Relaxed structures from a DFT study of the fcc Cu(001) / 7 Cl atoms per nm² / fcc Cu(001) junction

They can include metastable forms and reference structures, such as a clean host or a free molecule. Learned potentials proposed many of the starting structures, and made any amorphous part.

The stack (4 Cl and 125 Cu atoms), relaxed in r2SCAN under constraints:
129
Lattice="7.5851 0 0 0 7.5851 0 0 0 39" pbc="T T F"
Cu 1.264 1.264 6.5
Cu 3.793 1.264 6.5
Cu 6.321 1.264 6.5
Cu 1.264 3.793 6.5
Cu 3.793 3.793 6.5
Cu 6.321 3.793 6.5
Cu 1.264 6.321 6.5
Cu 3.793 6.321 6.5
Cu 6.321 6.321 6.5
Cu 0 0 8.288
Cu 2.528 0 8.288
Cu 5.057 0 8.288
Cu 0 2.528 8.288
Cu 2.528 2.528 8.288
Cu 5.057 2.528 8.288
Cu 0 5.057 8.288
Cu 2.528 5.057 8.288
Cu 5.057 5.057 8.288
Cu 1.264 1.264 10.076
Cu 3.793 1.264 10.076
Cu 6.321 1.264 10.076
Cu 1.264 3.793 10.076
Cu 3.793 3.793 10.076
Cu 6.321 3.793 10.076
Cu 1.264 6.321 10.076
Cu 3.793 6.321 10.076
Cu 6.321 6.321 10.076
Cu 2.531 0 11.871
Cu 7.584 0.002 11.867
Cu 0.001 2.525 11.872
Cu 2.528 2.528 11.863
Cu 5.056 2.531 11.872
Cu 0.002 5.058 11.868
Cu 2.525 5.056 11.871
Cu 5.058 5.054 11.867
Cu 5.054 7.584 11.868
Cu 1.272 1.264 13.657
Cu 3.793 1.273 13.657
Cu 6.312 1.263 13.656
Cu 1.264 3.784 13.657
Cu 3.784 3.793 13.657
Cu 6.33 3.794 13.656
Cu 1.264 6.329 13.655
Cu 3.793 6.313 13.655
Cu 6.321 6.321 13.654
Cu 5.079 5.066 15.446
Cu 7.578 5.08 15.446
Cu 5.064 7.562 15.446
Cu 7.563 7.576 15.446
Cu 2.528 2.528 15.469
Cu 5.064 2.545 15.457
Cu 7.578 2.511 15.457
Cu 2.512 5.064 15.457
Cu 2.545 7.578 15.457
Cu 6.322 1.242 17.187
Cu 1.268 1.273 17.197
Cu 3.784 1.267 17.197
Cu 1.273 3.789 17.197
Cu 3.789 3.784 17.197
Cu 6.32 3.815 17.187
Cu 1.241 6.32 17.189
Cu 3.815 6.322 17.189
Cl 1.15 0.008 19.23
Cl 5.053 1.145 19.227
Cl 0.003 3.914 19.227
Cl 3.906 5.05 19.23
Cu 2.51 0.017 21.374
Cu 7.564 0.011 21.356
Cu 5.041 2.511 21.374
Cu 0.014 2.55 21.373
Cu 2.545 5.044 21.374
Cu 0.007 5.08 21.356
Cu 5.076 5.05 21.356
Cu 5.048 7.566 21.356
Cu 2.528 2.531 21.475
Cu 3.79 1.244 23.142
Cu 1.241 1.269 23.142
Cu 6.33 1.267 23.119
Cu 1.266 3.818 23.142
Cu 3.814 3.792 23.142
Cu 6.311 3.794 23.119
Cu 1.264 6.314 23.12
Cu 3.792 6.332 23.12
Cu 6.32 6.323 23.1
Cu 2.518 0 24.932
Cu 5.063 0 24.93
Cu 2.528 2.531 24.936
Cu 5.059 2.521 24.932
Cu 7.582 2.54 24.932
Cu 2.537 5.062 24.932
Cu 5.059 5.066 24.93
Cu 7.577 5.062 24.93
Cu 7.581 7.581 24.929
Cu 1.261 1.268 26.721
Cu 3.791 1.263 26.722
Cu 6.322 1.267 26.722
Cu 1.265 3.798 26.722
Cu 3.795 3.794 26.721
Cu 6.318 3.795 26.722
Cu 1.264 6.321 26.721
Cu 3.792 6.325 26.721
Cu 6.32 6.323 26.723
Cu -0.001 0.002 28.515
Cu 2.528 0.002 28.515
Cu 5.056 0.002 28.515
Cu -0.001 2.531 28.515
Cu 2.528 2.531 28.515
Cu 5.056 2.531 28.515
Cu -0.001 5.059 28.515
Cu 2.528 5.059 28.515
Cu 5.056 5.059 28.515
Cu 1.264 1.267 30.303
Cu 3.792 1.267 30.303
Cu 6.32 1.267 30.303
Cu 1.264 3.795 30.303
Cu 3.792 3.795 30.303
Cu 6.32 3.795 30.303
Cu 1.264 6.323 30.303
Cu 3.792 6.323 30.303
Cu 6.32 6.323 30.303
Cu -0.001 0.002 32.091
Cu 2.528 0.002 32.091
Cu 5.056 0.002 32.091
Cu -0.001 2.531 32.091
Cu 2.528 2.531 32.091
Cu 5.056 2.531 32.091
Cu -0.001 5.059 32.091
Cu 2.528 5.059 32.091
Cu 5.056 5.059 32.091

The stack (4 Cl and 126 Cu atoms), relaxed in r2SCAN under constraints:
130
Lattice="7.5851 0 0 0 7.5851 0 0 0 39" pbc="T T F"
Cu 1.264 1.264 6.5
Cu 3.793 1.264 6.5
Cu 6.321 1.264 6.5
Cu 1.264 3.793 6.5
Cu 3.793 3.793 6.5
Cu 6.321 3.793 6.5
Cu 1.264 6.321 6.5
Cu 3.793 6.321 6.5
Cu 6.321 6.321 6.5
Cu 0 0 8.288
Cu 2.528 0 8.288
Cu 5.057 0 8.288
Cu 0 2.528 8.288
Cu 2.528 2.528 8.288
Cu 5.057 2.528 8.288
Cu 0 5.057 8.288
Cu 2.528 5.057 8.288
Cu 5.057 5.057 8.288
Cu 1.264 1.264 10.076
Cu 3.793 1.264 10.076
Cu 6.321 1.264 10.076
Cu 1.264 3.793 10.076
Cu 3.793 3.793 10.076
Cu 6.321 3.793 10.076
Cu 1.264 6.321 10.076
Cu 3.793 6.321 10.076
Cu 6.321 6.321 10.076
Cu -0.001 0 11.869
Cu 5.058 0.003 11.87
Cu 0 2.527 11.869
Cu 2.526 2.529 11.872
Cu 5.057 2.526 11.871
Cu 2.528 5.059 11.871
Cu 5.059 5.057 11.872
Cu 7.584 5.058 11.87
Cu 2.526 7.583 11.87
Cu 1.256 1.259 13.663
Cu 3.786 1.26 13.658
Cu 6.331 1.263 13.669
Cu 1.255 3.795 13.661
Cu 3.793 3.792 13.654
Cu 6.328 3.789 13.661
Cu 1.252 6.322 13.667
Cu 3.8 6.325 13.658
Cu 6.327 6.326 13.664
Cu 5.058 2.523 15.441
Cu 2.525 5.062 15.435
Cu 5.07 0.008 15.464
Cu 7.584 0.001 15.513
Cu 0.007 2.528 15.491
Cu 2.508 2.527 15.451
Cu 5.078 5.058 15.453
Cu 7.576 5.057 15.49
Cu 2.513 7.578 15.459
Cu 3.793 3.793 17.139
Cu 3.771 1.259 17.171
Cu 1.269 3.779 17.229
Cu 6.314 3.807 17.235
Cu 1.275 6.328 17.245
Cu 3.813 6.325 17.164
Cu 1.259 1.259 17.266
Cu 6.306 1.258 17.252
Cu 6.321 6.326 17.27
Cl 5.767 2.558 19.234
Cl 1.928 5.03 19.195
Cl 1.943 1.237 19.522
Cl 5.783 6.35 19.561
Cu 6.442 0.016 21.527
Cu 1.405 2.537 21.504
Cu 6.452 2.535 21.49
Cu 1.39 5.054 21.486
Cu 6.436 5.052 21.511
Cu 1.398 7.573 21.521
Cu 3.918 0.002 21.617
Cu 3.94 2.536 21.585
Cu 3.899 5.055 21.592
Cu 0.128 3.794 23.243
Cu 0.119 1.267 23.265
Cu 2.653 1.272 23.315
Cu 5.203 1.268 23.305
Cu 2.641 3.786 23.292
Cu 5.198 3.802 23.297
Cu 0.135 6.323 23.266
Cu 2.634 6.322 23.303
Cu 5.187 6.318 23.321
Cu 1.384 0.006 25.095
Cu 3.918 0.002 25.102
Cu 1.38 2.531 25.087
Cu 3.926 2.534 25.099
Cu 6.455 2.535 25.093
Cu 1.384 5.054 25.093
Cu 3.912 5.055 25.098
Cu 6.46 5.058 25.089
Cu 6.456 7.584 25.096
Cu 0.126 1.267 26.887
Cu 2.655 1.269 26.886
Cu 5.185 1.266 26.884
Cu 0.127 3.794 26.887
Cu 2.653 3.792 26.886
Cu 5.185 3.797 26.886
Cu 0.127 6.322 26.887
Cu 2.653 6.323 26.884
Cu 5.184 6.32 26.885
Cu 1.391 0.002 28.681
Cu 3.919 0.002 28.681
Cu 6.448 0.002 28.681
Cu 1.391 2.531 28.681
Cu 3.919 2.531 28.681
Cu 6.448 2.531 28.681
Cu 1.391 5.059 28.681
Cu 3.919 5.059 28.681
Cu 6.448 5.059 28.681
Cu 0.127 1.266 30.469
Cu 2.655 1.266 30.469
Cu 5.183 1.266 30.469
Cu 0.127 3.795 30.469
Cu 2.655 3.795 30.469
Cu 5.183 3.795 30.469
Cu 0.127 6.323 30.469
Cu 2.655 6.323 30.469
Cu 5.183 6.323 30.469
Cu 1.391 0.002 32.256
Cu 3.919 0.002 32.256
Cu 6.448 0.002 32.256
Cu 1.391 2.531 32.256
Cu 3.919 2.531 32.256
Cu 6.448 2.531 32.256
Cu 1.391 5.059 32.256
Cu 3.919 5.059 32.256
Cu 6.448 5.059 32.256

The stack (4 Cl and 126 Cu atoms), relaxed in r2SCAN under constraints:
130
Lattice="7.5851 0 0 0 7.5851 0 0 0 39" pbc="T T F"
Cu 1.264 1.264 6.5
Cu 3.793 1.264 6.5
Cu 6.321 1.264 6.5
Cu 1.264 3.793 6.5
Cu 3.793 3.793 6.5
Cu 6.321 3.793 6.5
Cu 1.264 6.321 6.5
Cu 3.793 6.321 6.5
Cu 6.321 6.321 6.5
Cu 0 0 8.288
Cu 2.528 0 8.288
Cu 5.057 0 8.288
Cu 0 2.528 8.288
Cu 2.528 2.528 8.288
Cu 5.057 2.528 8.288
Cu 0 5.057 8.288
Cu 2.528 5.057 8.288
Cu 5.057 5.057 8.288
Cu 1.264 1.264 10.076
Cu 3.793 1.264 10.076
Cu 6.321 1.264 10.076
Cu 1.264 3.793 10.076
Cu 3.793 3.793 10.076
Cu 6.321 3.793 10.076
Cu 1.264 6.321 10.076
Cu 3.793 6.321 10.076
Cu 6.321 6.321 10.076
Cu 2.529 0 11.87
Cu 0.001 2.532 11.868
Cu 2.526 2.531 11.87
Cu 5.056 2.528 11.87
Cu 0 5.057 11.87
Cu 2.525 5.055 11.868
Cu 5.06 5.058 11.868
Cu 5.059 7.583 11.87
Cu 7.584 7.582 11.868
Cu 1.258 1.263 13.654
Cu 3.792 1.264 13.651
Cu 6.327 1.266 13.654
Cu 1.259 3.798 13.671
Cu 3.793 3.799 13.655
Cu 6.322 3.794 13.66
Cu 1.263 6.32 13.66
Cu 3.791 6.315 13.655
Cu 6.327 6.316 13.67
Cu 5.055 0.002 15.428
Cu 2.53 2.526 15.429
Cu 2.528 0.001 15.458
Cu 5.056 2.528 15.458
Cu 7.575 2.533 15.471
Cu 5.06 5.047 15.47
Cu 0 5.057 15.493
Cu 2.524 5.068 15.471
Cu 0.01 7.582 15.471
Cu 1.251 1.262 17.198
Cu 3.793 1.264 17.205
Cu 6.334 1.267 17.196
Cu 1.247 3.809 17.211
Cu 3.795 3.806 17.196
Cu 3.789 6.307 17.197
Cu 6.336 6.306 17.209
Cu 6.305 3.779 17.265
Cu 1.278 6.336 17.265
Cl 2.445 2.607 19.058
Cl 5.112 7.519 19.057
Cl 6.24 3.725 19.64
Cl 1.321 6.399 19.64
Cu 5.044 0.003 21.432
Cu 2.485 2.56 21.432
Cu 2.515 0.035 21.486
Cu 7.554 0.031 21.503
Cu 5.011 2.531 21.487
Cu 7.56 2.532 21.498
Cu 2.514 5.072 21.498
Cu 5.015 5.077 21.503
Cu 7.556 5.075 21.492
Cu 1.239 1.293 23.226
Cu 3.764 1.282 23.204
Cu 6.288 1.272 23.227
Cu 1.235 3.811 23.238
Cu 3.753 3.807 23.226
Cu 3.774 6.343 23.226
Cu 6.293 6.338 23.24
Cu 6.294 3.813 23.269
Cu 1.234 6.336 23.268
Cu 2.505 0.024 25.027
Cu 5.027 0.019 25.038
Cu 7.555 0.024 25.043
Cu 2.501 2.545 25.038
Cu 5.022 2.541 25.027
Cu 7.557 2.54 25.042
Cu 2.506 5.074 25.043
Cu 5.022 5.076 25.043
Cu 7.557 5.075 25.047
Cu 1.238 1.281 26.829
Cu 3.764 1.282 26.828
Cu 6.289 1.284 26.829
Cu 1.235 3.811 26.828
Cu 3.765 3.808 26.829
Cu 6.29 3.808 26.828
Cu 1.238 6.342 26.828
Cu 3.762 6.342 26.829
Cu 6.292 6.339 26.828
Cu 2.5 0.018 28.622
Cu 5.028 0.018 28.622
Cu 7.556 0.018 28.622
Cu 2.5 2.547 28.622
Cu 5.028 2.547 28.622
Cu 7.556 2.547 28.622
Cu 2.5 5.075 28.622
Cu 5.028 5.075 28.622
Cu 7.556 5.075 28.622
Cu 1.235 1.282 30.41
Cu 3.764 1.282 30.41
Cu 6.292 1.282 30.41
Cu 1.235 3.811 30.41
Cu 3.764 3.811 30.41
Cu 6.292 3.811 30.41
Cu 1.235 6.339 30.41
Cu 3.764 6.339 30.41
Cu 6.292 6.339 30.41
Cu 2.5 0.018 32.198
Cu 5.028 0.018 32.198
Cu 7.556 0.018 32.198
Cu 2.5 2.547 32.198
Cu 5.028 2.547 32.198
Cu 7.556 2.547 32.198
Cu 2.5 5.075 32.198
Cu 5.028 5.075 32.198
Cu 7.556 5.075 32.198

The stack (4 Cl and 127 Cu atoms), relaxed in r2SCAN under constraints:
131
Lattice="7.5851 0 0 0 7.5851 0 0 0 39" pbc="T T F"
Cu 1.264 1.264 6.5
Cu 3.793 1.264 6.5
Cu 6.321 1.264 6.5
Cu 1.264 3.793 6.5
Cu 3.793 3.793 6.5
Cu 6.321 3.793 6.5
Cu 1.264 6.321 6.5
Cu 3.793 6.321 6.5
Cu 6.321 6.321 6.5
Cu 0 0 8.288
Cu 2.528 0 8.288
Cu 5.057 0 8.288
Cu 0 2.528 8.288
Cu 2.528 2.528 8.288
Cu 5.057 2.528 8.288
Cu 0 5.057 8.288
Cu 2.528 5.057 8.288
Cu 5.057 5.057 8.288
Cu 1.264 1.264 10.076
Cu 3.793 1.264 10.076
Cu 6.321 1.264 10.076
Cu 1.264 3.793 10.076
Cu 3.793 3.793 10.076
Cu 6.321 3.793 10.076
Cu 1.264 6.321 10.076
Cu 3.793 6.321 10.076
Cu 6.321 6.321 10.076
Cu 2.53 0 11.873
Cu 2.529 2.53 11.872
Cu 5.06 2.53 11.868
Cu 7.583 2.529 11.873
Cu 2.529 5.053 11.867
Cu 5.057 5.057 11.859
Cu 7.584 5.06 11.867
Cu 0 7.584 11.872
Cu 5.053 7.584 11.868
Cu 1.264 1.264 13.663
Cu 3.796 1.269 13.652
Cu 6.318 1.26 13.652
Cu 1.26 3.795 13.652
Cu 3.808 3.794 13.66
Cu 6.319 3.808 13.66
Cu 1.269 6.318 13.652
Cu 3.795 6.306 13.66
Cu 6.305 6.32 13.66
Cu 2.551 2.546 15.442
Cu 7.568 2.552 15.441
Cu 2.546 7.562 15.441
Cu 7.562 7.567 15.441
Cu 5.076 2.54 15.459
Cu 2.539 5.037 15.459
Cu 5.057 5.057 15.504
Cu 7.575 5.077 15.458
Cu 5.037 7.575 15.459
Cu 1.264 1.264 17.104
Cu 3.794 1.231 17.173
Cu 6.319 1.298 17.173
Cu 1.298 3.793 17.173
Cu 1.231 6.319 17.173
Cu 3.855 3.798 17.299
Cu 6.317 3.855 17.298
Cu 3.798 6.26 17.298
Cu 6.26 6.317 17.298
Cl 6.617 0.323 19.273
Cl 3.502 2.213 19.271
Cl 0.321 3.502 19.274
Cu 5.059 5.061 19.272
Cl 2.212 6.619 19.271
Cu 3.858 3.805 21.247
Cu 6.32 3.862 21.246
Cu 3.801 6.266 21.246
Cu 6.263 6.324 21.245
Cu 3.799 1.238 21.372
Cu 1.269 1.273 21.441
Cu 6.324 1.305 21.372
Cu 1.302 3.803 21.372
Cu 1.235 6.328 21.372
Cu 5.061 5.065 23.04
Cu 5.081 2.547 23.086
Cu 2.556 2.554 23.103
Cu 7.572 2.56 23.104
Cu 2.543 5.045 23.086
Cu 7.579 5.085 23.086
Cu 2.55 7.57 23.104
Cu 5.042 7.582 23.085
Cu 7.566 7.576 23.103
Cu 1.269 1.272 24.882
Cu 3.8 1.276 24.893
Cu 6.322 1.268 24.893
Cu 1.264 3.804 24.893
Cu 3.813 3.802 24.885
Cu 6.323 3.816 24.885
Cu 1.273 6.326 24.893
Cu 3.799 6.313 24.885
Cu 6.31 6.327 24.885
Cu 0.004 0.007 26.674
Cu 2.535 0.008 26.672
Cu 5.058 0.006 26.678
Cu 0.003 2.537 26.672
Cu 2.533 2.538 26.673
Cu 5.065 2.538 26.677
Cu 0.003 5.068 26.678
Cu 2.534 5.061 26.678
Cu 5.061 5.065 26.686
Cu 1.269 1.272 28.47
Cu 3.797 1.272 28.47
Cu 6.325 1.272 28.47
Cu 1.269 3.801 28.47
Cu 3.797 3.801 28.47
Cu 6.325 3.801 28.47
Cu 1.269 6.329 28.47
Cu 3.797 6.329 28.47
Cu 6.325 6.329 28.47
Cu 0.004 0.008 30.258
Cu 2.533 0.008 30.258
Cu 5.061 0.008 30.258
Cu 0.004 2.536 30.258
Cu 2.533 2.536 30.258
Cu 5.061 2.536 30.258
Cu 0.004 5.065 30.258
Cu 2.533 5.065 30.258
Cu 5.061 5.065 30.258
Cu 1.269 1.272 32.046
Cu 3.797 1.272 32.046
Cu 6.325 1.272 32.046
Cu 1.269 3.801 32.046
Cu 3.797 3.801 32.046
Cu 6.325 3.801 32.046
Cu 1.269 6.329 32.046
Cu 3.797 6.329 32.046
Cu 6.325 6.329 32.046

The stack (4 Cl and 125 Cu atoms), relaxed in r2SCAN under constraints:
129
Lattice="7.5851 0 0 0 7.5851 0 0 0 39" pbc="T T F"
Cu 1.264 1.264 6.5
Cu 3.793 1.264 6.5
Cu 6.321 1.264 6.5
Cu 1.264 3.793 6.5
Cu 3.793 3.793 6.5
Cu 6.321 3.793 6.5
Cu 1.264 6.321 6.5
Cu 3.793 6.321 6.5
Cu 6.321 6.321 6.5
Cu 0 0 8.288
Cu 2.528 0 8.288
Cu 5.057 0 8.288
Cu 0 2.528 8.288
Cu 2.528 2.528 8.288
Cu 5.057 2.528 8.288
Cu 0 5.057 8.288
Cu 2.528 5.057 8.288
Cu 5.057 5.057 8.288
Cu 1.264 1.264 10.076
Cu 3.793 1.264 10.076
Cu 6.321 1.264 10.076
Cu 1.264 3.793 10.076
Cu 3.793 3.793 10.076
Cu 6.321 3.793 10.076
Cu 1.264 6.321 10.076
Cu 3.793 6.321 10.076
Cu 6.321 6.321 10.076
Cu 0.003 0.003 11.867
Cu 2.527 0.002 11.867
Cu 5.057 0.002 11.87
Cu 0.003 2.525 11.867
Cu 2.526 2.525 11.867
Cu 5.057 2.527 11.871
Cu 0.001 5.057 11.87
Cu 2.527 5.057 11.869
Cu 5.057 5.057 11.874
Cu 1.266 1.262 13.674
Cu 3.784 1.264 13.661
Cu 6.332 1.264 13.661
Cu 1.264 3.783 13.66
Cu 3.782 3.785 13.653
Cu 6.33 3.784 13.652
Cu 1.264 6.329 13.661
Cu 3.783 6.33 13.654
Cu 6.33 6.331 13.654
Cu 5.059 0.012 15.446
Cu 5.058 2.523 15.443
Cu 0.006 5.056 15.445
Cu 2.516 5.055 15.448
Cu 5.054 5.06 15.4
Cu 0.009 0.005 15.494
Cu 2.525 0.003 15.496
Cu 0.01 2.52 15.49
Cu 2.523 2.521 15.494
Cu 3.797 1.27 17.239
Cu 6.342 1.27 17.239
Cu 1.259 3.772 17.241
Cu 3.78 3.788 17.169
Cu 6.325 3.789 17.162
Cu 1.258 6.318 17.241
Cu 3.78 6.334 17.172
Cu 6.326 6.334 17.17
Cu 1.277 1.252 17.303
Cl 5.028 5.09 18.982
Cl 5.101 1.349 19.357
Cl 1.186 5.016 19.359
Cl 1.28 1.255 19.724
Cu 2.487 0.051 21.436
Cu 5.008 0.07 21.387
Cu 7.527 0.134 21.423
Cu 2.403 2.595 21.423
Cu 4.972 2.622 21.382
Cu 2.468 5.114 21.388
Cu 4.982 5.139 21.354
Cu 7.501 5.15 21.383
Cu 3.716 3.856 23.106
Cu 6.255 3.866 23.109
Cu 3.727 6.396 23.124
Cu 6.265 6.408 23.106
Cu 3.729 1.345 23.153
Cu 1.186 1.352 23.208
Cu 6.262 1.369 23.151
Cu 1.169 3.86 23.153
Cu 1.192 6.394 23.154
Cu 2.468 0.069 24.947
Cu 4.99 0.072 24.936
Cu 7.508 0.075 24.943
Cu 2.464 2.614 24.944
Cu 4.988 2.616 24.935
Cu 7.503 2.62 24.938
Cu 2.467 5.133 24.936
Cu 4.983 5.14 24.923
Cu 7.506 5.135 24.934
Cu 1.193 1.345 26.724
Cu 3.725 1.343 26.723
Cu 6.25 1.346 26.727
Cu 1.193 3.873 26.727
Cu 3.724 3.874 26.722
Cu 6.248 3.875 26.729
Cu 1.195 6.398 26.722
Cu 3.724 6.398 26.732
Cu 6.248 6.398 26.723
Cu 2.458 0.08 28.519
Cu 4.986 0.08 28.519
Cu 7.515 0.08 28.519
Cu 2.458 2.608 28.519
Cu 4.986 2.608 28.519
Cu 7.515 2.608 28.519
Cu 2.458 5.136 28.519
Cu 4.986 5.136 28.519
Cu 7.515 5.136 28.519
Cu 1.194 1.344 30.307
Cu 3.722 1.344 30.307
Cu 6.251 1.344 30.307
Cu 1.194 3.872 30.307
Cu 3.722 3.872 30.307
Cu 6.251 3.872 30.307
Cu 1.194 6.401 30.307
Cu 3.722 6.401 30.307
Cu 6.251 6.401 30.307
Cu 2.458 0.08 32.095
Cu 4.986 0.08 32.095
Cu 7.515 0.08 32.095
Cu 2.458 2.608 32.095
Cu 4.986 2.608 32.095
Cu 7.515 2.608 32.095
Cu 2.458 5.136 32.095
Cu 4.986 5.136 32.095
Cu 7.515 5.136 32.095

The stack (4 Cl and 129 Cu atoms), relaxed in r2SCAN under constraints:
133
Lattice="7.5851 0 0 0 7.5851 0 0 0 39" pbc="T T F"
Cu 1.264 1.264 6.5
Cu 3.793 1.264 6.5
Cu 6.321 1.264 6.5
Cu 1.264 3.793 6.5
Cu 3.793 3.793 6.5
Cu 6.321 3.793 6.5
Cu 1.264 6.321 6.5
Cu 3.793 6.321 6.5
Cu 6.321 6.321 6.5
Cu 0 0 8.288
Cu 2.528 0 8.288
Cu 5.057 0 8.288
Cu 0 2.528 8.288
Cu 2.528 2.528 8.288
Cu 5.057 2.528 8.288
Cu 0 5.057 8.288
Cu 2.528 5.057 8.288
Cu 5.057 5.057 8.288
Cu 1.264 1.264 10.076
Cu 3.793 1.264 10.076
Cu 6.321 1.264 10.076
Cu 1.264 3.793 10.076
Cu 3.793 3.793 10.076
Cu 6.321 3.793 10.076
Cu 1.264 6.321 10.076
Cu 3.793 6.321 10.076
Cu 6.321 6.321 10.076
Cu 5.057 0.001 11.868
Cu 7.584 0 11.868
Cu 0.003 2.526 11.87
Cu 2.528 2.528 11.868
Cu 5.054 2.531 11.868
Cu 2.529 5.055 11.868
Cu 5.058 5.056 11.874
Cu 7.584 5.059 11.871
Cu 2.531 7.583 11.861
Cu 1.273 1.254 13.658
Cu 3.788 1.265 13.653
Cu 6.319 1.268 13.653
Cu 1.264 3.792 13.654
Cu 3.787 3.792 13.667
Cu 6.324 3.791 13.654
Cu 1.264 6.323 13.652
Cu 3.796 6.316 13.653
Cu 6.321 6.328 13.668
Cu 0.013 2.512 15.441
Cu 0.018 5.061 15.449
Cu 0.02 0.02 15.458
Cu 5.044 0.027 15.456
Cu 2.509 2.501 15.461
Cu 5.051 2.516 15.453
Cu 2.509 5.064 15.458
Cu 5.053 5.066 15.455
Cu 2.54 7.569 15.453
Cu 6.382 1.283 17.214
Cu 1.256 3.71 17.211
Cu 3.773 3.752 17.153
Cu 6.313 3.809 17.17
Cu 3.766 6.355 17.227
Cu 6.374 6.351 17.15
Cu 3.736 1.257 17.292
Cu 1.279 6.353 17.281
Cu 1.294 1.209 17.352
Cu 0.083 0.023 19.248
Cl 5.495 6.634 19.248
Cl 5.659 2.177 19.277
Cu 2.445 2.395 19.275
Cl 0.295 4.402 19.253
Cl 3.427 4.554 19.269
Cu 2.488 7.574 19.259
Cu 1.279 1.174 21.169
Cu 3.721 1.203 21.237
Cu 1.232 6.317 21.228
Cu 6.366 1.219 21.309
Cu 1.212 3.673 21.311
Cu 6.269 3.747 21.347
Cu 3.718 6.3 21.3
Cu 3.727 3.696 21.371
Cu 6.32 6.29 21.362
Cu 2.474 2.454 23.062
Cu 5.016 2.46 23.07
Cu 7.564 2.46 23.08
Cu 2.462 5.017 23.064
Cu 5.011 5.01 23.064
Cu 7.557 5.009 23.065
Cu 2.502 7.522 23.068
Cu 7.572 7.549 23.058
Cu 5.011 7.554 23.064
Cu 1.236 1.202 24.862
Cu 3.752 1.212 24.867
Cu 6.284 1.212 24.865
Cu 1.223 3.742 24.866
Cu 3.748 3.741 24.853
Cu 6.285 3.737 24.866
Cu 1.223 6.271 24.868
Cu 3.757 6.264 24.867
Cu 6.283 6.273 24.853
Cu 7.549 2.472 26.65
Cu 5.019 5.002 26.645
Cu 2.489 2.476 26.65
Cu 5.016 2.477 26.65
Cu 2.489 5.003 26.652
Cu 7.544 5.006 26.651
Cu 2.492 7.53 26.658
Cu 5.019 7.532 26.651
Cu 7.546 7.532 26.653
Cu 1.225 1.211 28.444
Cu 3.754 1.211 28.444
Cu 6.282 1.211 28.444
Cu 1.225 3.739 28.444
Cu 3.754 3.739 28.444
Cu 6.282 3.739 28.444
Cu 1.225 6.267 28.444
Cu 3.754 6.267 28.444
Cu 6.282 6.267 28.444
Cu 2.489 2.475 30.232
Cu 5.018 2.475 30.232
Cu 7.546 2.475 30.232
Cu 2.489 5.003 30.232
Cu 5.018 5.003 30.232
Cu 7.546 5.003 30.232
Cu 2.489 7.531 30.232
Cu 5.018 7.531 30.232
Cu 7.546 7.531 30.232
Cu 1.225 1.211 32.02
Cu 3.754 1.211 32.02
Cu 6.282 1.211 32.02
Cu 1.225 3.739 32.02
Cu 3.754 3.739 32.02
Cu 6.282 3.739 32.02
Cu 1.225 6.267 32.02
Cu 3.754 6.267 32.02
Cu 6.282 6.267 32.02

One of the parted halves (2 Cl and 63 Cu atoms), relaxed in r2SCAN with the first 27 atoms held:
65
Lattice="7.5851 0 0 0 7.5851 0 0 0 39" pbc="T T F"
Cu 1.264 1.264 6.5
Cu 3.793 1.264 6.5
Cu 6.321 1.264 6.5
Cu 1.264 3.793 6.5
Cu 3.793 3.793 6.5
Cu 6.321 3.793 6.5
Cu 1.264 6.321 6.5
Cu 3.793 6.321 6.5
Cu 6.321 6.321 6.5
Cu 0 0 8.288
Cu 2.528 0 8.288
Cu 5.057 0 8.288
Cu 0 2.528 8.288
Cu 2.528 2.528 8.288
Cu 5.057 2.528 8.288
Cu 0 5.057 8.288
Cu 2.528 5.057 8.288
Cu 5.057 5.057 8.288
Cu 1.264 1.264 10.076
Cu 3.793 1.264 10.076
Cu 6.321 1.264 10.076
Cu 1.264 3.793 10.076
Cu 3.793 3.793 10.076
Cu 6.321 3.793 10.076
Cu 1.264 6.321 10.076
Cu 3.793 6.321 10.076
Cu 6.321 6.321 10.076
Cu 2.528 0 11.871
Cu 5.052 0.004 11.87
Cu 0 2.529 11.867
Cu 2.532 2.524 11.869
Cu 5.053 2.524 11.872
Cu 0.004 5.061 11.871
Cu 2.525 5.062 11.869
Cu 5.057 5.056 11.867
Cu 0.005 7.581 11.869
Cu 6.321 3.793 13.647
Cu 1.262 1.267 13.661
Cu 3.787 1.259 13.683
Cu 6.325 1.26 13.652
Cu 1.269 3.789 13.652
Cu 3.788 3.796 13.652
Cu 1.27 6.326 13.683
Cu 3.795 6.318 13.661
Cu 6.317 6.325 13.652
Cu 5.06 2.531 15.43
Cu 7.583 5.054 15.43
Cu 2.528 0 15.477
Cu 5.071 0.001 15.469
Cu 7.57 -0.001 15.469
Cu 2.529 2.543 15.471
Cu 7.569 2.546 15.453
Cu 2.528 5.041 15.471
Cu 5.074 5.039 15.453
Cu 3.742 1.212 17.243
Cu 1.243 1.284 17.154
Cu 6.339 1.251 17.226
Cu 1.278 3.774 17.229
Cu 3.78 3.811 17.23
Cu 3.813 6.3 17.154
Cu 6.303 6.335 17.227
Cu 1.315 6.373 17.242
Cu 6.322 3.793 17.251
Cl 4.969 2.448 18.894
Cl 0.084 5.139 18.894
